Relaxed point defects in Mo5SiB2 (I4/mcm)

Each is one defect in a periodic cell, named by the atoms that it adds and removes. Nearby atoms may have rearranged, and its site needn't be the most stable one. Unless it was free, the lattice is the bulk crystal's, which may come from another functional.

One interstitial H atom (B4HMo10Si2), relaxed in r2SCAN with the lattice free:
17
Lattice="-6.0231 0 0 -6.0231 -6.0231 0 15.0577 15.0577 5.6012" pbc="T T T"
B -8.327 -5.317 0.016
Mo -9.038 -3.016 0.006
B -3.725 -0.715 0.016
Mo -6.026 -0.004 0.006
Mo -1.992 -1.026 1.542
Mo -4.036 1.018 1.542
Mo -0.993 2.017 1.555
Mo 0.987 3.997 1.555
Si -3.014 3.007 2.807
Si -0.003 6.019 2.807
H 3.009 6.019 2.807
Mo 1.987 4.997 4.072
Mo 4.031 7.041 4.072
Mo 7.01 8.04 4.058
Mo 5.03 10.02 4.058
B 9.742 11.331 5.598
B 8.321 12.753 5.598
